Relaxed structures from a DFT study of Nb(CO)3 adsorbed on Si-terminated NbSi2(10-12)

They can include metastable forms and reference structures, such as a clean host or a free molecule. Learned potentials proposed many of the starting structures, and made any amorphous part.

A slab (C3Nb28O3Si60), relaxed in rev-vdW-DF2 with the first 45 atoms held:
94
Lattice="14.3393 0 0 -4.658 10.7008 0 0 0 25" pbc="T T F"
Si 10.837 1.617 6
Si 6.56 2.243 6.037
Si -0.275 5.184 6
Si 9.787 5.81 6.037
Si 2.952 8.751 6
Si -1.325 9.377 6.037
Si 13.782 0.504 6.487
Si 2.67 4.071 6.487
Si 5.897 7.638 6.487
Nb 8.364 0.541 6.881
Si 4.105 1.081 6.863
Nb 11.592 4.108 6.881
Si 7.332 4.648 6.863
Nb 0.479 7.674 6.881
Si 10.559 8.215 6.863
Nb 0.284 2.986 7.313
Nb 3.511 6.553 7.313
Nb 6.738 10.12 7.313
Nb 1.702 0.082 7.744
Nb 4.929 3.648 7.744
Nb 8.156 7.215 7.744
Si 9.119 3.031 7.763
Si -1.993 6.598 7.763
Si 1.234 10.165 7.763
Si 12.238 1.901 8.138
Si 1.126 5.468 8.138
Si 4.353 9.035 8.138
Si 6.803 2.023 8.588
Si 2.526 2.649 8.626
Si 10.03 5.59 8.588
Si 5.753 6.216 8.626
Si -1.082 9.157 8.588
Si 8.981 9.783 8.626
Si 9.748 0.911 9.076
Si -1.364 4.478 9.076
Si 1.863 8.045 9.076
Nb 4.331 0.947 9.47
Si 0.071 1.487 9.451
Nb 7.558 4.514 9.47
Si 3.298 5.054 9.451
Nb 10.785 8.081 9.47
Si 6.525 8.621 9.451
Nb 10.589 3.393 9.901
Nb -0.523 6.96 9.901
Nb 2.704 10.526 9.901
Nb 12.002 0.492 10.319
Si 5.09 3.421 10.318
Nb 0.892 4.075 10.324
Si 8.318 6.985 10.318
Nb 4.124 7.612 10.306
Si -2.808 10.554 10.315
Si 8.231 2.302 10.721
Si 11.451 5.87 10.717
Si 0.317 9.432 10.725
Si 4.956 10.176 11.145
Si 12.835 3.061 11.169
Si 5.965 5.979 11.222
Si 1.728 6.622 11.168
Si 2.712 2.437 11.261
Si 9.184 9.559 11.258
Si 5.718 1.318 11.696
Si 8.925 4.888 11.715
Si -2.178 8.454 11.708
Nb 3.553 4.954 12.04
Nb 6.771 8.502 12.017
Si 2.525 8.996 12.028
Nb 0.301 1.375 12.054
Si 10.434 1.919 12.225
Si -0.657 5.481 12.24
Nb 3.337 0.214 12.413
Nb 6.579 3.761 12.411
Nb 9.812 7.332 12.411
Si 12.238 0.321 12.943
Nb 7.956 0.867 12.871
Si 1.157 3.86 12.95
Nb 11.182 4.462 12.87
Si 4.419 7.441 12.947
Nb 0.1 8.033 12.89
Si 4.216 2.638 13.199
Si 7.379 6.216 13.2
Si -3.676 9.766 13.216
Si 12.939 2.762 13.585
Si 8.902 3.298 13.619
Si 1.901 6.333 13.589
Si -2.197 6.878 13.625
Si 5.203 9.926 13.563
Si 0.867 10.487 13.671
Nb 2.836 8.977 14.641
C 4.139 7.759 15.766
C 3.383 10.548 15.938
C 1.361 8.386 16.052
O 4.857 7.103 16.392
O 8.324 0.666 16.702
O 0.596 8.094 16.863

A slab (C3Nb28O3Si60), relaxed in rev-vdW-DF2 with the first 45 atoms held:
94
Lattice="14.3393 0 0 -4.658 10.7008 0 0 0 25" pbc="T T F"
Si 10.837 1.617 6
Si 6.56 2.243 6.037
Si -0.275 5.184 6
Si 9.787 5.81 6.037
Si 2.952 8.751 6
Si -1.325 9.377 6.037
Si 13.782 0.504 6.487
Si 2.67 4.071 6.487
Si 5.897 7.638 6.487
Nb 8.364 0.541 6.881
Si 4.105 1.081 6.863
Nb 11.592 4.108 6.881
Si 7.332 4.648 6.863
Nb 0.479 7.674 6.881
Si 10.559 8.215 6.863
Nb 0.284 2.986 7.313
Nb 3.511 6.553 7.313
Nb 6.738 10.12 7.313
Nb 1.702 0.082 7.744
Nb 4.929 3.648 7.744
Nb 8.156 7.215 7.744
Si 9.119 3.031 7.763
Si -1.993 6.598 7.763
Si 1.234 10.165 7.763
Si 12.238 1.901 8.138
Si 1.126 5.468 8.138
Si 4.353 9.035 8.138
Si 6.803 2.023 8.588
Si 2.526 2.649 8.626
Si 10.03 5.59 8.588
Si 5.753 6.216 8.626
Si -1.082 9.157 8.588
Si 8.981 9.783 8.626
Si 9.748 0.911 9.076
Si -1.364 4.478 9.076
Si 1.863 8.045 9.076
Nb 4.331 0.947 9.47
Si 0.071 1.487 9.451
Nb 7.558 4.514 9.47
Si 3.298 5.054 9.451
Nb 10.785 8.081 9.47
Si 6.525 8.621 9.451
Nb 10.589 3.393 9.901
Nb -0.523 6.96 9.901
Nb 2.704 10.526 9.901
Nb 12 0.495 10.306
Si 5.067 3.416 10.3
Nb 0.878 4.06 10.301
Si 8.312 7.011 10.348
Nb 4.119 7.619 10.331
Si -2.799 10.574 10.323
Si 8.236 2.281 10.714
Si 11.477 5.844 10.713
Si 0.335 9.437 10.698
Si 6.033 5.998 11.066
Si 12.825 3.065 11.179
Si 1.724 6.598 11.157
Si 9.166 9.589 11.213
Si 4.972 10.158 11.185
Si 2.716 2.453 11.277
Si 8.972 4.92 11.618
Si 5.711 1.319 11.7
Si -2.129 8.46 11.667
Nb 0.291 1.401 12.05
Nb 3.603 4.957 12.076
Nb 6.756 8.445 12.083
Si 2.488 9.059 12.144
Si 10.458 1.926 12.22
Si -0.667 5.445 12.207
Nb 3.374 0.213 12.395
Nb 6.555 3.74 12.384
Nb 9.875 7.4 12.409
Nb 7.966 0.817 12.83
Si 12.223 0.235 12.939
Si 1.201 3.859 12.939
Nb 11.163 4.502 12.925
Nb 0.091 8.015 12.853
Si 4.209 7.479 13.016
Si -3.616 9.843 13.106
Si 4.22 2.596 13.229
Si 5.978 5.994 13.437
Si 12.818 2.645 13.581
Si 1.844 6.312 13.583
Si -2.116 6.92 13.598
Si 4.964 9.764 13.613
Si 1.038 10.433 13.62
Si 8.727 3.014 13.759
Nb 8.428 5.479 14.203
C 8.912 7.736 14.2
C 10.119 4.901 15.301
O 8.446 7.705 15.309
C 7.373 4.848 15.945
O 10.96 4.632 16.069
O 6.816 4.476 16.88

A slab (C3Nb28O3Si60), relaxed in rev-vdW-DF2 with the first 45 atoms held:
94
Lattice="14.3393 0 0 -4.658 10.7008 0 0 0 25" pbc="T T F"
Si 10.837 1.617 6
Si 6.56 2.243 6.037
Si -0.275 5.184 6
Si 9.787 5.81 6.037
Si 2.952 8.751 6
Si -1.325 9.377 6.037
Si 13.782 0.504 6.487
Si 2.67 4.071 6.487
Si 5.897 7.638 6.487
Nb 8.364 0.541 6.881
Si 4.105 1.081 6.863
Nb 11.592 4.108 6.881
Si 7.332 4.648 6.863
Nb 0.479 7.674 6.881
Si 10.559 8.215 6.863
Nb 0.284 2.986 7.313
Nb 3.511 6.553 7.313
Nb 6.738 10.12 7.313
Nb 1.702 0.082 7.744
Nb 4.929 3.648 7.744
Nb 8.156 7.215 7.744
Si 9.119 3.031 7.763
Si -1.993 6.598 7.763
Si 1.234 10.165 7.763
Si 12.238 1.901 8.138
Si 1.126 5.468 8.138
Si 4.353 9.035 8.138
Si 6.803 2.023 8.588
Si 2.526 2.649 8.626
Si 10.03 5.59 8.588
Si 5.753 6.216 8.626
Si -1.082 9.157 8.588
Si 8.981 9.783 8.626
Si 9.748 0.911 9.076
Si -1.364 4.478 9.076
Si 1.863 8.045 9.076
Nb 4.331 0.947 9.47
Si 0.071 1.487 9.451
Nb 7.558 4.514 9.47
Si 3.298 5.054 9.451
Nb 10.785 8.081 9.47
Si 6.525 8.621 9.451
Nb 10.589 3.393 9.901
Nb -0.523 6.96 9.901
Nb 2.704 10.526 9.901
Nb 12.002 0.503 10.318
Si 5.084 3.417 10.315
Nb 0.89 4.044 10.32
Si 8.303 6.989 10.312
Nb 4.119 7.622 10.312
Si -2.8 10.565 10.314
Si 8.22 2.308 10.716
Si 0.348 9.451 10.708
Si 11.42 5.864 10.766
Si 2.732 2.42 11.236
Si 12.832 3.066 11.196
Si 5.955 5.989 11.249
Si 1.734 6.611 11.153
Si 9.184 9.57 11.236
Si 4.954 10.191 11.171
Si 5.696 1.324 11.72
Si 8.961 4.899 11.718
Si -2.156 8.476 11.656
Nb 0.324 1.379 12.027
Nb 3.544 4.935 12.023
Si -0.712 5.427 12.017
Nb 6.754 8.502 12.048
Si 10.488 1.875 12.217
Si 2.554 9.039 12.21
Nb 3.354 0.2 12.412
Nb 6.588 3.768 12.397
Nb 9.787 7.366 12.419
Nb 0.076 8.016 12.844
Nb 7.955 0.867 12.865
Si 4.347 7.426 12.94
Si 12.299 0.169 12.951
Si 1.148 3.889 12.989
Nb 11.246 4.449 13.015
Si 4.156 2.648 13.206
Si 7.434 6.198 13.207
Si -3.674 9.781 13.201
Si 8.88 3.227 13.523
Si 12.883 2.523 13.588
Si 2.008 6.387 13.581
Si 4.984 9.811 13.584
Si 1.021 10.427 13.611
Si -2.37 7.079 13.671
Nb -0.423 5.619 14.618
C 12.07 5.008 15.279
O 10.945 4.642 15.471
C 0.676 4.287 15.871
C -0.015 7.18 15.991
O 1.256 3.567 16.562
O 0.187 8.016 16.76

A slab (C3Nb28O3Si60), relaxed in rev-vdW-DF2 with the first 45 atoms held:
94
Lattice="14.3393 0 0 -4.658 10.7008 0 0 0 25" pbc="T T F"
Si 10.837 1.617 6
Si 6.56 2.243 6.037
Si -0.275 5.184 6
Si 9.787 5.81 6.037
Si 2.952 8.751 6
Si -1.325 9.377 6.037
Si 13.782 0.504 6.487
Si 2.67 4.071 6.487
Si 5.897 7.638 6.487
Nb 8.364 0.541 6.881
Si 4.105 1.081 6.863
Nb 11.592 4.108 6.881
Si 7.332 4.648 6.863
Nb 0.479 7.674 6.881
Si 10.559 8.215 6.863
Nb 0.284 2.986 7.313
Nb 3.511 6.553 7.313
Nb 6.738 10.12 7.313
Nb 1.702 0.082 7.744
Nb 4.929 3.648 7.744
Nb 8.156 7.215 7.744
Si 9.119 3.031 7.763
Si -1.993 6.598 7.763
Si 1.234 10.165 7.763
Si 12.238 1.901 8.138
Si 1.126 5.468 8.138
Si 4.353 9.035 8.138
Si 6.803 2.023 8.588
Si 2.526 2.649 8.626
Si 10.03 5.59 8.588
Si 5.753 6.216 8.626
Si -1.082 9.157 8.588
Si 8.981 9.783 8.626
Si 9.748 0.911 9.076
Si -1.364 4.478 9.076
Si 1.863 8.045 9.076
Nb 4.331 0.947 9.47
Si 0.071 1.487 9.451
Nb 7.558 4.514 9.47
Si 3.298 5.054 9.451
Nb 10.785 8.081 9.47
Si 6.525 8.621 9.451
Nb 10.589 3.393 9.901
Nb -0.523 6.96 9.901
Nb 2.704 10.526 9.901
Nb 12.004 0.508 10.323
Si 5.091 3.418 10.318
Nb 0.896 4.045 10.307
Si 8.304 6.987 10.315
Nb 4.117 7.626 10.319
Si -2.795 10.555 10.318
Si 8.224 2.303 10.717
Si 11.429 5.865 10.725
Si 0.345 9.436 10.72
Si 1.729 6.609 11.144
Si 2.738 2.412 11.222
Si 12.84 3.055 11.168
Si 4.95 10.194 11.169
Si 5.956 5.992 11.258
Si 9.166 9.571 11.26
Si 5.698 1.321 11.715
Si 8.935 4.887 11.708
Si -2.167 8.452 11.695
Nb 0.326 1.387 12.04
Nb 3.544 4.934 12.017
Si -0.703 5.429 12.028
Nb 6.755 8.509 12.054
Si 10.455 1.914 12.24
Si 2.549 9.053 12.225
Nb 3.352 0.194 12.411
Nb 6.585 3.765 12.411
Nb 9.791 7.348 12.412
Si 12.269 0.294 12.949
Nb 7.955 0.896 12.87
Si 1.191 3.876 12.948
Nb 11.212 4.466 12.89
Si 4.352 7.456 12.943
Nb 0.07 8.001 12.87
Si 4.152 2.649 13.2
Si 7.436 6.199 13.216
Si -3.669 9.772 13.199
Si 13.014 2.768 13.589
Si 8.915 3.312 13.625
Si 1.978 6.362 13.563
Si 5.057 9.899 13.585
Si 1.016 10.433 13.619
Si -2.362 6.921 13.67
Nb -0.389 5.419 14.64
C 0.917 4.21 15.772
C 0.146 7 15.93
C -1.862 4.827 16.053
O 1.637 3.56 16.401
O 0.423 7.825 16.691
O 11.713 4.533 16.864
